Relaxed surfaces of SnGeSe2 (P21/c)

Miller indices refer to the conventional cell with roughly a = 6.0 Å, b = 11.2 Å, c = 6.0 Å, beta = 97.8°. A slab's termination, or an adsorbate's site, needn't be the most stable one. Unless it was free, the lattice is the bulk crystal's, which may come from another functional.

A (010) slab (4 Ge, 8 Se and 4 Sn atoms), relaxed in r2SCAN+rVV10:
16
Lattice="6.038 0 0 -0.8193 5.9998 0 0 0 23.0206" pbc="T T F"
Sn 5.256 1.978 7.207
Ge 1.961 4.846 7.37
Se 4.504 5.188 7.415
Se 1.987 2.273 7.544
Se 4.909 2.184 9.907
Se 1.593 5.265 9.85
Ge 2.377 1.829 10.029
Sn 4.861 4.948 10.15
Sn 0.358 1.052 12.871
Ge 2.842 4.171 12.992
Se 0.309 3.816 13.114
Se 3.626 0.735 13.171
Se 3.232 3.727 15.477
Se 0.714 0.812 15.606
Ge 3.258 1.153 15.651
Sn -0.038 4.022 15.814
